Relaxed structures: amorphous Si6Ge5Se58Te31

A learned potential made each cell by melting and quenching, and DFT then relaxed it at 0 K.

A cell of the glass, with its volume free (5 Ge, 58 Se, 6 Si and 31 Te atoms), relaxed in r2SCAN+rVV10:
100
Lattice="14.6799 0 0 0 14.6799 0 0 0 14.6799" pbc="T T T"
Se 5.724 13.776 0.031
Se 5.15 9.054 0.126
Se 1.182 7.466 0.169
Se 3.437 10.583 0.436
Te 9.321 2.956 0.594
Te 9.737 6.212 0.746
Te 4.336 6.685 0.727
Te 9.509 9.037 0.762
Se 12.346 0.218 0.96
Te 6.457 3.028 1.01
Se 3.26 3.1 1.412
Te 13.158 4.214 1.538
Te 14.332 1.716 1.732
Te 3.25 0.57 1.922
Te 13.689 10.134 2.106
Se 0.114 12.452 2.365
Te 0.898 6.693 2.633
Se 3.788 11.438 2.662
Se 11.227 11.754 2.719
Si 12.73 13.466 2.683
Se 10.05 2.441 2.94
Te 6.284 11.692 2.87
Se 6.972 1.519 3.101
Se 9.429 13.466 3.153
Se 4.662 6.679 3.269
Te 7.067 7.531 3.365
Se 12.127 7.448 3.62
Se 2.063 8.434 4.109
Te 4.739 0.912 4.185
Se 9.355 4.407 4.216
Se 6.716 9.759 4.523
Se 12.88 0.047 4.605
Se 10.33 8.576 4.668
Se 12.985 3.901 4.888
Se 0.164 9.647 5.03
Si 9.63 13.417 5.405
Se 2.695 4.409 5.544
Te 13.429 6.323 5.535
Te 0.917 12.058 5.468
Se 11.843 13.095 6.009
Te 10.783 3.357 6.069
Se 6.333 3.46 6.193
Se 8.559 0.558 6.291
Te 9.666 6.687 6.388
Te 3.953 10.686 6.356
Se 8.628 11.713 6.54
Se 1.864 1.207 6.77
Se 5.39 6.769 6.775
Si 4.514 4.643 6.913
Si 2.034 3.361 7.462
Se 12.783 1.456 7.716
Te 12.667 9.551 7.716
Se 1.997 11.645 7.742
Ge 7.607 13.532 7.694
Se 5.275 13.944 7.78
Se 8.394 8.317 7.904
Se 0.094 4.371 8.169
Te 7.607 4.566 8.153
Se 5.365 10.158 8.397
Se 2.095 7.784 8.545
Ge 4.452 7.977 8.597
Se 1.518 14.645 8.817
Se 3.731 3.877 8.903
Te 11.655 14.182 8.955
Se 13.429 7.655 9.218
Si 13.842 2.648 9.339
Te 8.554 2.286 9.416
Se 11.292 10.676 9.555
Ge 9.909 8.727 9.703
Se 8.029 13.192 10.009
Se 11.286 6.8 10.107
Ge 5.712 13.799 10.115
Se 0.743 1.502 10.503
Se 12.315 3.637 10.727
Se 4.863 7.111 10.766
Si 2.562 7.373 10.767
Te 14.651 10.137 10.965
Se 0.209 12.681 11.138
Se 5.439 1.129 11.33
Se 11.229 0.544 11.368
Se 1.421 5.568 11.438
Te 8.495 5.878 11.376
Se 4.273 12.356 11.358
Se 8.475 9.056 11.568
Se 8.486 3.297 11.779
Se 2.22 9.329 11.958
Se 11.199 13.082 12.431
Se 5.134 4.101 12.602
Ge 4.357 14.271 12.797
Te 13.087 2.459 12.853
Te 10.669 9.63 13.044
Te 2.786 4.038 13.34
Se 2.183 0.407 13.417
Te 7.268 12.205 13.379
Te 0.793 12.967 13.643
Se 14.103 4.669 13.888
Te 7.318 5.934 13.949
Se 13.675 7.871 14.057
Se 13.478 10.271 14.171
Te 9.507 13.616 14.221

A cell of the glass, with its volume free (5 Ge, 58 Se, 6 Si and 31 Te atoms), relaxed in r2SCAN+rVV10:
100
Lattice="14.6358 0 0 0 14.6358 0 0 0 14.6358" pbc="T T T"
Se 2.621 11.344 0.024
Se 8.97 2.183 0.25
Te 3.047 5.456 0.258
Se 0.333 11.937 0.251
Se 2.224 1.023 0.473
Se 5.718 10.303 0.777
Se 0.64 5.091 0.994
Se 7.421 5.825 0.955
Se 12.328 9.262 1.015
Se 6.85 13.964 1.162
Se 9.437 11.22 1.346
Te 11.461 5.464 1.393
Se 5.325 2.613 1.504
Ge 7.499 3.551 1.56
Se 3.806 7.365 1.725
Si 14.06 10.454 1.816
Se 12.132 3.109 2.18
Si 5.847 12.185 2.171
Si 10.051 2.092 2.254
Se 0.001 13.856 2.339
Se 10.427 14.522 2.661
Se 0.995 9.217 2.79
Se 3.854 12.803 2.999
Te 5.783 6.445 3.126
Se 13.07 12.204 3.07
Se 1.087 2.344 3.41
Se 8.877 8.465 3.39
Se 8.549 3.071 3.671
Te 4.471 3.569 3.743
Te 13.889 7.255 3.727
Se 7.389 11.891 3.851
Se 14.187 0.771 4.205
Se 3.121 1.375 4.212
Te 3.588 10.539 4.404
Se 8.799 6.391 4.526
Se 1.535 6.228 4.588
Te 10.724 9.732 4.588
Se 12.236 5.254 4.688
Te 11.177 0.286 5.089
Te 6.137 10.511 5.608
Se 4.607 6.2 5.812
Te 6.089 0.366 5.923
Te 0.651 4.325 6.1
Te 12.958 12.237 6.14
Te 12.383 7.072 6.402
Te 2.056 13.322 6.398
Te 3.134 8.105 6.502
Se 9.5 13.65 6.591
Te 9.169 6.906 7.041
Te 9.279 9.701 7.014
Se 14.311 10.315 7.018
Te 8.166 1.652 7.268
Te 13.61 1.711 7.405
Te 4.247 2.824 7.422
Se 10.965 3.317 7.644
Te 6.678 4.092 7.588
Se 1.382 0.653 7.883
Te 5.292 13.177 7.911
Se 1.578 11.424 8.017
Te 14.305 5.873 8.12
Se 4.962 8.885 8.279
Te 11.273 12.569 8.683
Se 3.023 4.141 9.198
Te 7.657 12.737 9.235
Se 1.5 8.598 9.67
Si 10.924 3.924 9.791
Te 4.468 0.824 9.934
Ge 12.994 1.162 9.866
Se 7.637 9.373 9.911
Se 10.871 0.084 9.991
Se 11.009 6.236 10.133
Se 7.16 7.019 10.124
Si 3.662 9.144 10.146
Se 8.882 3.165 10.513
Se 11.752 9.45 10.67
Se 3.977 11.357 10.737
Se 12.807 11.526 10.704
Se 0.095 14.501 10.859
Se 12.646 3.152 11.097
Te 4.454 3.415 11.337
Ge 9.007 6.426 11.457
Te 6.669 14.569 11.499
Se 0.835 5.303 11.719
Ge 1.694 7.512 11.79
Te 9.48 10.083 11.858
Se 4.051 7.797 11.975
Te 1.875 11.454 12.142
Se 8.723 4.373 12.553
Se 13.843 0.111 13.051
Se 9.593 13.523 13.191
Se 5.57 1.646 13.251
Se 9.133 7.994 13.262
Se 0.261 8.415 13.435
Se 6.672 11.225 13.434
Se 12.035 5.424 13.57
Se 3.768 0.075 13.669
Ge 14.319 6.098 13.673
Se 0.388 1.936 13.876
Te 11.293 11.405 14.204
Si 8.164 12.549 14.595

A cell of the glass, with its volume free (5 Ge, 58 Se, 6 Si and 31 Te atoms), relaxed in r2SCAN+rVV10:
100
Lattice="14.8199 0 0 0 14.8199 0 0 0 14.8199" pbc="T T T"
Se 7.198 2.753 0.188
Te 8.989 7.871 0.2
Se 0.837 9.942 0.211
Ge 9.588 2.79 0.346
Te 4.617 12.467 0.421
Se 2.932 5.322 0.526
Se 11.028 9.401 0.495
Te 7.365 0.155 0.612
Te 5.177 6.837 0.556
Se 3.76 1.748 1.143
Si 0.288 7.882 1.052
Se 10.868 4.582 1.242
Se 0.629 14.57 1.432
Se 10.038 0.787 1.485
Te 7.18 9.257 1.758
Se 12.97 11.992 1.834
Se 1.971 6.763 2.148
Se 2.853 14.645 2.117
Si 14.642 10.482 2.198
Se 3.658 10.416 2.339
Te 12.881 2.333 2.705
Se 14.423 4.372 2.798
Te 9.331 5.972 2.888
Se 13.826 8.422 2.854
Te 3.264 3.456 3.102
Se 5.657 4.419 3.063
Se 7.975 12.442 3.113
Se 14.394 0.411 3.445
Se 6.56 1.253 3.672
Te 1.481 11.309 3.886
Si 12.37 11.853 4.044
Se 10.788 10.147 4.2
Te 7.853 8.365 4.408
Te 4.892 10.671 4.566
Ge 6.828 13.943 4.561
Si 9.524 11.965 4.742
Se 11.106 13.618 4.73
Se 3.714 1.728 5.046
Se 4.627 13.152 4.988
Te 9.921 2.501 5.066
Se 14.348 5.089 5.085
Se 5.468 7.665 5.118
Te 10.426 5.131 5.368
Se 2.261 7.858 5.375
Te 5.979 5.101 5.516
Se 14.07 11.56 5.461
Te 1.939 5.328 5.869
Te 7.361 2.293 6.234
Se 8.067 14.081 6.623
Se 2.062 2.28 6.666
Se 12.51 7.97 6.723
Se 8.443 11.696 6.714
Te 1.189 8.861 7.446
Se 8.555 7.642 7.473
Te 13.084 2.767 7.621
Se 4.93 0.554 8.05
Te 12.488 10.144 8.075
Se 13.531 6.49 8.306
Te 6.318 8.813 8.319
Se 3.764 11.763 8.417
Te 3.838 3.021 8.526
Te 7.068 5.708 8.5
Se 1.676 12.818 8.484
Se 8.233 3.37 8.576
Se 11.881 4.843 8.661
Te 11.639 0.882 8.931
Se 3.473 5.75 9.189
Te 3.14 9.403 9.291
Se 0.591 1.595 9.849
Se 10.709 9.679 9.828
Te 8.029 14.719 10.339
Te 5.24 0.111 10.512
Se 7.08 9.618 10.626
Ge 13.495 0.451 10.726
Si 1.395 13.161 10.745
Te 9.226 6.511 10.797
Se 13.935 12.925 10.908
Te 5.702 3.116 11.233
Se 0.196 5.124 11.221
Ge 2.58 5.488 11.295
Se 1.974 0.445 11.447
Te 4.971 11.346 11.4
Se 14.224 8.986 11.454
Ge 11.868 8.895 11.774
Se 8.277 12.853 12.022
Se 2.347 11.752 12.193
Si 0.2 7.086 12.418
Se 11.218 6.711 12.506
Se 2.42 7.587 12.488
Se 3.669 3.745 12.611
Te 7.518 5.379 12.634
Te 12.358 3.366 12.66
Se 9.88 2.833 12.786
Se 13.158 0.994 13.007
Se 5.743 7.291 12.967
Se 10.981 10.535 13.28
Se 5.339 14.604 13.748
Se 5.691 10.595 13.783
Se 9.21 13.961 13.896
Se 14.044 6.49 14.417

A cell of the glass, with its volume free (5 Ge, 58 Se, 6 Si and 31 Te atoms), relaxed in r2SCAN+rVV10:
100
Lattice="14.8233 0 0 0 14.8233 0 0 0 14.8233" pbc="T T T"
Se 4.604 6.683 0.189
Se 7.475 14.544 0.5
Te 6.909 3.365 0.571
Te 7.034 12.049 0.559
Se 8.499 7.097 0.761
Se 0.359 2.144 0.93
Se 0.361 8.534 0.89
Se 9.422 11.182 0.875
Te 9.615 2.966 1.123
Si 2.64 2.041 1.169
Te 4.181 10.272 1.208
Ge 6.549 5.849 1.287
Te 12.979 11.906 1.604
Se 3.245 14.745 1.698
Te 12.242 0.737 2.049
Se 2.058 11.704 2.386
Se 3.504 3.476 2.742
Si 0.778 9.882 2.713
Se 0.235 5.577 2.761
Se 11.698 6.111 2.925
Ge 9.493 6.915 2.914
Te 5.446 0.342 3.067
Se 10.571 14.215 3.38
Te 8.525 0.959 3.566
Se 13.497 10.308 3.55
Se 6.154 6.02 3.659
Si 1.615 4.091 3.823
Se 9.422 9.064 3.922
Se 2.15 8.649 4.062
Te 6.858 9.375 4.108
Se 6.989 11.903 4.128
Se 8.308 5.267 4.18
Se 0.057 2.593 4.502
Si 0.864 6.834 4.546
Se 0.299 13.645 4.455
Se 9.385 2.382 5.508
Se 2.425 5.428 5.497
Se 5.074 0.494 5.573
Te 11.931 6.251 5.572
Se 13.97 7.832 5.646
Te 1.361 0.721 5.725
Te 12.933 13.058 5.733
Se 3.685 12.126 6.247
Se 5.245 2.715 6.406
Te 7.174 12.348 6.686
Se 12.719 0.553 6.863
Te 4.05 9.677 6.863
Te 9.891 12.094 7.098
Se 10.401 9.532 7.303
Te 10.234 0.896 7.389
Te 13.864 4.369 7.503
Se 9.204 5.053 7.661
Se 7.756 6.912 7.726
Te 3.089 3.074 7.794
Se 5.698 5.851 8.139
Te 3.276 13.631 8.294
Se 2.189 7.357 8.357
Se 14.337 10.049 8.392
Se 12.62 6.31 8.577
Se 5.973 9.688 8.563
Se 0.749 13.79 8.559
Se 7.046 0.613 8.669
Se 0.578 3.799 9.545
Si 1.04 8.863 9.644
Te 11.279 9.26 9.689
Ge 0.343 11.803 9.807
Se 3.457 1.574 9.879
Te 10.49 5.159 9.868
Ge 1.603 5.892 10.136
Te 7.708 13.237 10.055
Te 5.988 2.342 10.215
Te 11.62 12.776 10.201
Ge 5.364 6.452 10.42
Se 2.284 10.617 10.482
Se 5.149 8.867 10.627
Te 11.417 0.674 10.839
Se 9.272 8.324 10.947
Se 8.262 3.986 11.172
Se 0.265 7.507 11.315
Se 3.519 5.313 11.428
Se 13.647 12.142 11.641
Se 5.809 13.525 11.729
Se 7.013 5.752 12.043
Te 8.133 10.417 11.961
Se 0.424 0.816 12.085
Se 2.23 14.146 12.213
Se 14.639 4.206 12.613
Te 6.557 0.843 12.878
Te 10.083 0.415 13.235
Te 10.259 11.536 13.298
Si 0.982 2.481 13.581
Se 3.174 10.917 13.741
Se 10.804 3.607 13.758
Se 11.656 5.82 13.796
Se 3.232 2.732 13.882
Se 5.497 8.698 14.192
Te 1.492 12.759 14.306
Te 13.706 10.093 14.358
Se 13.837 5.45 14.497
Se 12.271 14.55 14.511

A cell of the glass, with its volume free (5 Ge, 58 Se, 6 Si and 31 Te atoms), relaxed in r2SCAN+rVV10:
100
Lattice="14.8417 0 0 0 14.8417 0 0 0 14.8417" pbc="T T T"
Se 3.07 12.891 0.115
Se 12.924 13.224 0.245
Se 9.011 8.924 0.406
Te 5.515 4.839 0.454
Te 11.544 9.819 0.683
Te 14.425 11.101 0.781
Se 8.963 12.426 0.871
Se 12.646 7.578 0.997
Te 1.895 0.106 1.086
Se 0.327 4.161 1.241
Se 7.85 1.381 1.281
Te 10.372 1.269 1.566
Te 6.37 7.087 1.951
Te 10.639 5.988 2.131
Te 3.915 11.512 2.121
Te 7.118 13.955 2.285
Se 2.145 5.111 2.429
Se 13.436 1.157 2.505
Te 4.186 3.527 2.466
Se 13.635 3.497 2.862
Se 0.229 7.978 3.144
Te 8.273 4.533 3.232
Te 1.457 10.398 3.172
Se 9.443 11.149 3.703
Te 4.405 6.929 3.904
Se 7.054 10.599 3.973
Te 2.371 13.726 4.074
Se 5.495 0.381 4.22
Te 10.294 2.899 4.16
Se 13.508 12.987 4.53
Si 13.976 0.385 4.607
Te 3.84 9.446 4.732
Te 9.374 13.49 4.672
Se 0.985 6.904 5.017
Se 11.779 7.437 5.014
Se 1.266 0.981 5.107
Se 6.676 2.158 5.164
Se 6.324 11.95 5.704
Se 7.893 7.741 5.846
Se 8.827 1.559 5.92
Te 13.044 9.427 6.001
Te 7 5.387 6.19
Se 12.605 1.149 6.288
Se 2.441 12.401 6.36
Se 11.177 5.846 6.647
Ge 12.506 13.601 6.614
Se 3.392 5.033 6.717
Se 0.23 8.271 6.9
Se 10.36 12.729 6.981
Se 3.219 2.829 7.529
Ge 9.472 7.244 7.562
Se 14.471 4.413 7.681
Te 6.742 10.502 7.845
Se 5.473 14.265 7.753
Se 5.139 6.018 7.911
Se 3.112 13.989 7.917
Se 13.923 12.932 8.385
Se 10.591 9.07 8.646
Te 10.683 3.003 8.898
Ge 1.406 3.434 8.953
Te 14.019 6.108 9.546
Se 8.333 6.392 9.476
Se 1.92 10.041 9.545
Te 6.578 12.785 9.461
Te 9.28 0.759 9.672
Se 0.247 1.486 9.756
Se 14.36 9.739 9.932
Te 12.387 14.002 10.104
Se 7.09 1.998 10.19
Se 10.616 12.139 10.307
Si 9.387 8.225 10.376
Te 2.092 5.326 10.63
Se 3.72 0.567 10.854
Se 10.959 4.448 10.968
Se 4.532 7.995 10.972
Se 7.877 9.85 11.001
Se 4.517 4.316 11.134
Se 13.275 4.518 11.425
Se 2.699 11.152 11.418
Si 1.563 0.885 11.502
Se 10.891 7.833 12.028
Si 3.942 2.422 12.197
Si 6.382 8.6 12.167
Se 0.674 13.794 12.323
Te 14.109 10.183 12.419
Te 7.529 2.78 12.575
Si 3.649 9.379 12.557
Se 10.555 11.729 12.6
Se 7.227 6.587 12.82
Se 1.841 2.521 13.088
Te 0.254 7.75 13.223
Te 8.77 13.455 13.378
Te 11.182 0.56 13.611
Ge 9.362 7.178 13.742
Se 5.522 10.041 13.719
Se 5.473 1.806 13.791
Se 13.492 1.914 13.92
Se 2.477 8.428 14.275
Ge 14.616 14.725 14.325
Se 10.169 5.104 14.633

A cell of the glass, with its volume free (5 Ge, 58 Se, 6 Si and 31 Te atoms), relaxed in r2SCAN+rVV10:
100
Lattice="14.849 0 0 0 14.849 0 0 0 14.849" pbc="T T T"
Se 13.379 13.028 0.499
Te 1.687 5.076 0.707
Te 12.352 7.269 0.69
Se 1.694 2.536 0.79
Se 8.408 7.596 0.864
Si 11.552 14.32 0.989
Se 2.116 8.1 1.069
Se 6.312 10.1 1.133
Te 10.087 5.666 1.254
Te 10.119 10.578 1.452
Se 6.856 14.356 1.647
Se 4.847 0.768 1.807
Se 9.857 13.099 1.97
Se 11.712 1.259 2.407
Te 3.106 11.717 2.401
Se 14.544 4.939 2.514
Se 0.606 10.831 2.468
Si 14.461 12.878 2.525
Te 6.432 12.16 2.834
Se 1.298 14.383 2.838
Se 12.707 8.33 2.904
Se 5.397 8.861 2.901
Se 6.504 5.162 3.009
Ge 7.295 7.403 2.974
Se 3.497 3.234 3.862
Se 14.372 6.746 3.898
Si 4.859 1.417 4.023
Se 0.17 1.298 4.096
Si 12.911 0.429 4.187
Te 9.269 10.281 4.191
Se 2.978 6.744 4.263
Se 13.004 13 4.292
Se 6.985 2.136 4.625
Ge 4.728 5.21 4.577
Se 8.884 7.821 4.698
Se 11.523 5.472 5.028
Se 3.948 14.758 5.422
Se 9.299 4.578 5.485
Se 2.106 11.801 5.741
Te 1.708 5.017 5.98
Se 1.087 9.684 5.99
Se 11.868 1.282 6.052
Te 13.474 3.343 6.078
Te 6.346 13.301 6.072
Te 11.943 10.281 6.184
Se 4.59 9.057 6.809
Te 7.119 0.989 6.901
Se 5.483 5.258 6.869
Se 8.912 12.851 6.878
Te 12.26 6.381 7.311
Se 10.741 8.398 7.43
Te 0.809 2.395 7.642
Te 9.359 3.681 7.816
Te 14.281 10.375 7.786
Se 1.738 6.608 7.945
Ge 4.113 6.978 7.85
Te 6.863 9.549 7.958
Te 4.601 1.589 8.098
Te 3.189 11.725 8.102
Se 13.583 14.552 8.345
Se 11.88 13.035 8.707
Se 2.392 13.948 9.04
Si 8.674 12.855 9.15
Te 8.523 5.797 9.447
Se 14.426 3.61 9.553
Se 9.169 10.677 9.73
Se 6.58 13.588 9.659
Se 5.533 3.245 9.845
Se 12.795 8.652 10.028
Se 0.25 13.593 9.982
Se 10.254 14.191 10.103
Se 4.577 7.101 10.195
Ge 5.904 9.07 10.322
Te 0.52 8.73 10.71
Te 1.414 4.457 11.038
Se 11.862 5.227 11.131
Se 4.361 10.71 11.195
Se 9.565 4.487 11.337
Se 7.028 2.267 11.398
Te 2.398 1.938 11.725
Ge 5.824 12.531 11.664
Te 11.438 7.824 11.994
Se 7.518 8.467 11.983
Si 8.759 10.436 12.012
Te 0.121 0.624 12.374
Se 0.334 7.267 12.749
Se 4.544 14.273 12.695
Se 10.718 10.37 13.075
Se 7.645 12.099 13.118
Te 13.041 3.824 13.23
Se 4.04 5.656 13.323
Te 2.387 13.107 13.459
Te 6.014 2.505 13.74
Se 10.875 0.277 13.792
Se 6.209 4.968 14.143
Te 3.933 8.092 14.102
Te 10.675 2.852 14.241
Te 0.148 9.106 14.563
Se 14.476 1.801 14.785
Se 3.624 11.304 14.783
